Relaxed structures from a DFT study of Ta at the coincidence interface of Mo(110) with Ta-terminated WC-type TaN(0001)

They can include metastable forms and reference structures, such as a clean host or a free molecule. Learned potentials proposed many of the starting structures, and made any amorphous part.

A slab (Mo90N42Ta57), relaxed in r2SCAN with the first 43 atoms held:
189
Lattice="0 7.7175 0 -13.6428 0 0 0 0 35.09" pbc="T T F"
N -2.921 0.584 13.675
N -5.828 1.098 13.682
N -8.746 1.564 13.696
N -11.68 2.104 13.707
N -0.978 2.755 13.675
N -3.889 3.339 13.678
N -6.8 3.826 13.684
N -9.723 4.302 13.704
N -12.662 4.89 13.697
N -1.952 5.534 13.675
N -4.857 6.083 13.681
N -7.773 6.551 13.688
N -10.701 7.053 13.709
N 0 7.683 13.682
Ta -1.297 1.133 15.141
Ta -12.984 3.204 15.148
Ta -2.275 3.939 15.149
Ta -0.32 6.031 15.143
Ta -11.999 0.39 15.154
Ta -4.219 1.757 15.163
Ta -7.124 2.152 15.162
Ta -10.029 2.562 15.171
Ta -5.192 4.478 15.163
Ta -8.088 4.849 15.164
Ta -11.01 5.319 15.166
Ta -3.247 6.723 15.158
Ta -6.16 7.177 15.162
Ta -9.056 7.554 15.168
Mo -5.319 0.777 17.499
Mo -13.533 0.854 17.535
Mo -8.064 0.914 17.482
Mo -10.793 0.975 17.549
Mo -6.231 3.389 17.485
Mo -0.805 3.413 17.541
Mo -8.98 3.528 17.492
Mo -4.416 5.9 17.528
Mo -7.147 6.01 17.481
Mo -9.89 6.125 17.516
Mo -2.626 0.784 17.587
Mo -3.522 3.332 17.566
Mo -11.696 3.512 17.573
Mo -12.614 6.034 17.56
Mo -1.721 5.962 17.573
Ta -1.643 7.078 4.518
Ta -11.987 0.517 6.475
Ta -1.283 1.1 6.519
Ta -4.211 1.633 6.473
Ta -7.124 2.178 6.502
Ta -10.051 2.712 6.51
Ta -12.978 3.269 6.5
Ta -2.259 3.82 6.461
Ta -5.198 4.372 6.5
Ta -8.112 4.927 6.506
Ta -11.031 5.469 6.503
Ta -0.282 6 6.531
Ta -3.284 6.568 6.53
Ta -6.163 7.133 6.501
Ta -9.082 7.689 6.505
N -2.912 0.527 7.958
N -5.84 1.072 7.963
N -8.758 1.614 7.974
N -11.675 2.16 7.967
N -0.952 2.761 7.982
N -3.891 3.277 7.955
N -6.813 3.821 7.973
N -9.728 4.369 7.974
N -12.616 4.898 7.993
N -1.939 5.483 7.956
N -4.909 6.021 7.991
N -7.788 6.578 7.972
N -10.701 7.126 7.968
N -13.626 7.684 7.961
Ta -12.008 0.504 9.377
Ta -1.288 1.075 9.38
Ta -4.211 1.624 9.371
Ta -7.137 2.165 9.382
Ta -10.056 2.705 9.387
Ta -12.976 3.264 9.384
Ta -2.265 3.836 9.369
Ta -5.192 4.375 9.381
Ta -8.112 4.917 9.384
Ta -11.027 5.464 9.387
Ta -0.309 6.027 9.383
Ta -3.243 6.588 9.381
Ta -6.168 7.132 9.382
Ta -9.086 7.671 9.385
N -2.914 0.535 10.818
N -5.834 1.075 10.823
N -8.758 1.602 10.833
N -11.681 2.151 10.83
N -0.965 2.732 10.821
N -3.887 3.289 10.818
N -6.809 3.821 10.827
N -9.732 4.354 10.834
N -12.654 4.915 10.829
N -1.939 5.492 10.817
N -4.864 6.042 10.822
N -7.784 6.57 10.829
N -10.707 7.111 10.833
N -13.632 7.682 10.822
Ta -12.009 0.488 12.271
Ta -1.293 1.084 12.261
Ta -4.215 1.649 12.263
Ta -7.134 2.165 12.27
Ta -10.059 2.683 12.277
Ta -12.984 3.258 12.27
Ta -2.267 3.85 12.26
Ta -5.188 4.397 12.267
Ta -8.109 4.906 12.273
Ta -11.034 5.44 12.277
Ta -0.317 6.031 12.265
Ta -3.241 6.611 12.263
Ta -6.161 7.142 12.269
Ta -9.084 7.651 12.275
Mo -4.436 2.126 19.746
Mo -9.879 2.174 19.734
Mo -7.158 2.153 19.708
Mo -10.792 4.748 19.747
Mo -8.064 4.736 19.711
Mo -5.345 4.705 19.73
Mo -8.971 7.316 19.721
Mo -6.251 7.287 19.715
Mo -1.696 2.13 19.784
Mo -12.621 2.166 19.78
Mo -13.529 4.726 19.797
Mo -2.608 4.696 19.769
Mo -11.708 7.318 19.761
Mo -3.524 7.268 19.759
Mo -0.79 7.286 19.797
Mo -13.523 0.863 21.991
Mo -10.791 0.872 21.974
Mo -8.07 0.868 21.954
Mo -5.348 0.855 21.961
Mo -2.621 0.858 21.989
Mo -11.698 3.44 21.983
Mo -8.977 3.444 21.959
Mo -6.256 3.432 21.956
Mo -3.53 3.426 21.98
Mo -0.796 3.435 21.992
Mo -12.608 6.01 21.989
Mo -9.884 6.018 21.966
Mo -7.164 6.009 21.953
Mo -4.439 5.997 21.97
Mo -1.71 6.007 21.993
Mo -12.614 2.15 24.213
Mo -1.704 2.15 24.214
Mo -9.884 2.15 24.203
Mo -7.16 2.151 24.198
Mo -4.436 2.152 24.204
Mo -13.525 4.722 24.214
Mo -10.794 4.722 24.208
Mo -8.067 4.724 24.197
Mo -5.345 4.724 24.2
Mo -2.615 4.722 24.213
Mo -11.704 7.295 24.212
Mo -8.975 7.296 24.199
Mo -6.253 7.297 24.199
Mo -3.526 7.296 24.209
Mo -0.793 7.295 24.214
Mo -10.793 0.862 26.447
Mo -8.069 0.863 26.44
Mo -5.345 0.862 26.442
Mo -2.618 0.863 26.449
Mo -11.703 3.435 26.45
Mo -8.977 3.436 26.442
Mo -6.253 3.435 26.441
Mo -3.528 3.435 26.447
Mo -9.884 6.008 26.444
Mo -7.161 6.008 26.439
Mo -4.437 6.007 26.445
Mo -13.526 0.863 26.452
Mo -0.795 3.435 26.452
Mo -12.614 6.008 26.451
Mo -1.707 6.008 26.451
Mo -12.616 2.147 28.574
Mo -9.885 2.146 28.572
Mo -7.16 2.149 28.57
Mo -4.434 2.155 28.573
Mo -1.704 2.154 28.575
Mo -13.527 4.722 28.575
Mo -10.794 4.718 28.573
Mo -8.068 4.72 28.57
Mo -5.342 4.727 28.571
Mo -2.614 4.727 28.574
Mo -11.705 7.291 28.573
Mo -8.977 7.291 28.571
Mo -6.251 7.297 28.57
Mo -3.524 7.3 28.574
Mo -0.795 7.297 28.575

A slab (Mo90N42Ta57, net moment 0.2 μB), relaxed in r2SCAN with the first 43 atoms held:
189
Lattice="0 7.7175 0 -13.6428 0 0 0 0 35.09" pbc="T T F"
N -2.921 0.584 13.675
N -5.828 1.098 13.682
N -8.746 1.564 13.696
N -11.68 2.104 13.707
N -0.978 2.755 13.675
N -3.889 3.339 13.678
N -6.8 3.826 13.684
N -9.723 4.302 13.704
N -12.662 4.89 13.697
N -1.952 5.534 13.675
N -4.857 6.083 13.681
N -7.773 6.551 13.688
N -10.701 7.053 13.709
N 0 7.683 13.682
Ta -1.297 1.133 15.141
Ta -12.984 3.204 15.148
Ta -2.275 3.939 15.149
Ta -0.32 6.031 15.143
Ta -11.999 0.39 15.154
Ta -4.219 1.757 15.163
Ta -7.124 2.152 15.162
Ta -10.029 2.562 15.171
Ta -5.192 4.478 15.163
Ta -8.088 4.849 15.164
Ta -11.01 5.319 15.166
Ta -3.247 6.723 15.158
Ta -6.16 7.177 15.162
Ta -9.056 7.554 15.168
Mo -5.319 0.777 17.499
Mo -13.533 0.854 17.535
Mo -8.064 0.914 17.482
Mo -10.793 0.975 17.549
Mo -6.231 3.389 17.485
Mo -0.805 3.413 17.541
Mo -8.98 3.528 17.492
Mo -4.416 5.9 17.528
Mo -7.147 6.01 17.481
Mo -9.89 6.125 17.516
Mo -2.626 0.784 17.587
Mo -3.522 3.332 17.566
Mo -11.696 3.512 17.573
Mo -12.614 6.034 17.56
Mo -1.721 5.962 17.573
Ta -4.571 7.629 4.487
Ta -12.005 0.519 6.503
Ta -1.265 1.075 6.479
Ta -4.208 1.65 6.513
Ta -7.141 2.182 6.484
Ta -10.049 2.723 6.505
Ta -12.975 3.267 6.503
Ta -2.26 3.823 6.496
Ta -5.187 4.37 6.47
Ta -8.115 4.918 6.504
Ta -11.033 5.476 6.504
Ta -0.308 6.025 6.498
Ta -3.208 6.556 6.521
Ta -6.208 7.117 6.528
Ta -9.087 7.682 6.503
N -2.903 0.524 7.96
N -5.841 1.075 7.966
N -8.764 1.617 7.967
N -11.681 2.165 7.972
N -0.956 2.721 7.961
N -3.881 3.301 7.969
N -6.815 3.821 7.958
N -9.734 4.367 7.975
N -12.653 4.925 7.969
N -1.909 5.464 7.977
N -4.864 6.026 7.96
N -7.816 6.569 7.985
N -10.708 7.126 7.972
N -13.624 7.684 7.963
Ta -12.007 0.506 9.383
Ta -1.287 1.068 9.373
Ta -4.212 1.626 9.381
Ta -7.137 2.166 9.378
Ta -10.06 2.708 9.386
Ta -12.98 3.265 9.381
Ta -2.26 3.827 9.379
Ta -5.188 4.381 9.373
Ta -8.114 4.916 9.386
Ta -11.034 5.465 9.384
Ta -0.309 6.026 9.38
Ta -3.235 6.587 9.381
Ta -6.164 7.132 9.386
Ta -9.088 7.672 9.386
N -2.913 0.534 10.817
N -5.835 1.075 10.822
N -8.758 1.603 10.831
N -11.682 2.153 10.831
N -0.963 2.727 10.819
N -3.888 3.291 10.818
N -6.808 3.821 10.823
N -9.733 4.354 10.833
N -12.657 4.916 10.827
N -1.937 5.49 10.819
N -4.861 6.041 10.819
N -7.785 6.57 10.829
N -10.708 7.111 10.832
N -13.632 7.681 10.823
Ta -12.009 0.488 12.272
Ta -1.292 1.083 12.261
Ta -4.215 1.649 12.265
Ta -7.134 2.166 12.269
Ta -10.059 2.683 12.277
Ta -12.984 3.258 12.269
Ta -2.267 3.85 12.262
Ta -5.188 4.397 12.265
Ta -8.109 4.906 12.273
Ta -11.034 5.44 12.276
Ta -0.317 6.03 12.266
Ta -3.241 6.611 12.263
Ta -6.161 7.142 12.268
Ta -9.084 7.651 12.275
Mo -4.435 2.128 19.747
Mo -9.878 2.176 19.734
Mo -7.157 2.155 19.709
Mo -10.791 4.749 19.747
Mo -8.063 4.739 19.711
Mo -5.343 4.708 19.73
Mo -8.97 7.318 19.721
Mo -6.25 7.289 19.715
Mo -1.695 2.132 19.784
Mo -12.62 2.167 19.781
Mo -13.528 4.728 19.797
Mo -2.607 4.698 19.769
Mo -11.707 7.32 19.761
Mo -3.523 7.27 19.759
Mo -0.789 7.288 19.798
Mo -13.52 0.867 21.991
Mo -10.789 0.876 21.974
Mo -8.067 0.872 21.955
Mo -5.346 0.859 21.962
Mo -2.619 0.862 21.989
Mo -11.696 3.445 21.983
Mo -8.975 3.448 21.959
Mo -6.254 3.436 21.956
Mo -3.527 3.43 21.981
Mo -0.794 3.439 21.993
Mo -12.606 6.014 21.989
Mo -9.882 6.022 21.967
Mo -7.161 6.013 21.953
Mo -4.436 6.001 21.971
Mo -1.708 6.011 21.993
Mo -12.611 2.155 24.213
Mo -9.881 2.155 24.203
Mo -7.157 2.157 24.198
Mo -4.433 2.157 24.204
Mo -1.701 2.155 24.215
Mo -13.522 4.727 24.214
Mo -10.791 4.728 24.209
Mo -8.064 4.729 24.198
Mo -5.342 4.73 24.201
Mo -2.612 4.728 24.213
Mo -11.701 7.3 24.212
Mo -8.973 7.301 24.199
Mo -6.25 7.302 24.199
Mo -3.523 7.301 24.209
Mo -0.789 7.3 24.214
Mo -10.789 0.869 26.447
Mo -8.065 0.87 26.441
Mo -5.341 0.869 26.443
Mo -2.614 0.87 26.449
Mo -11.7 3.442 26.45
Mo -8.973 3.443 26.443
Mo -6.25 3.441 26.441
Mo -3.524 3.442 26.447
Mo -9.881 6.014 26.445
Mo -7.157 6.015 26.44
Mo -4.433 6.014 26.445
Mo -13.522 0.869 26.453
Mo -0.791 3.442 26.452
Mo -12.611 6.014 26.452
Mo -1.703 6.015 26.451
Mo -12.613 2.154 28.574
Mo -9.881 2.152 28.573
Mo -7.156 2.156 28.57
Mo -4.43 2.162 28.573
Mo -1.7 2.16 28.575
Mo -13.523 4.728 28.575
Mo -10.791 4.725 28.573
Mo -8.064 4.726 28.571
Mo -5.339 4.733 28.572
Mo -2.61 4.734 28.574
Mo -11.701 7.298 28.573
Mo -8.972 7.297 28.571
Mo -6.248 7.304 28.57
Mo -3.52 7.306 28.574
Mo -0.79 7.303 28.576
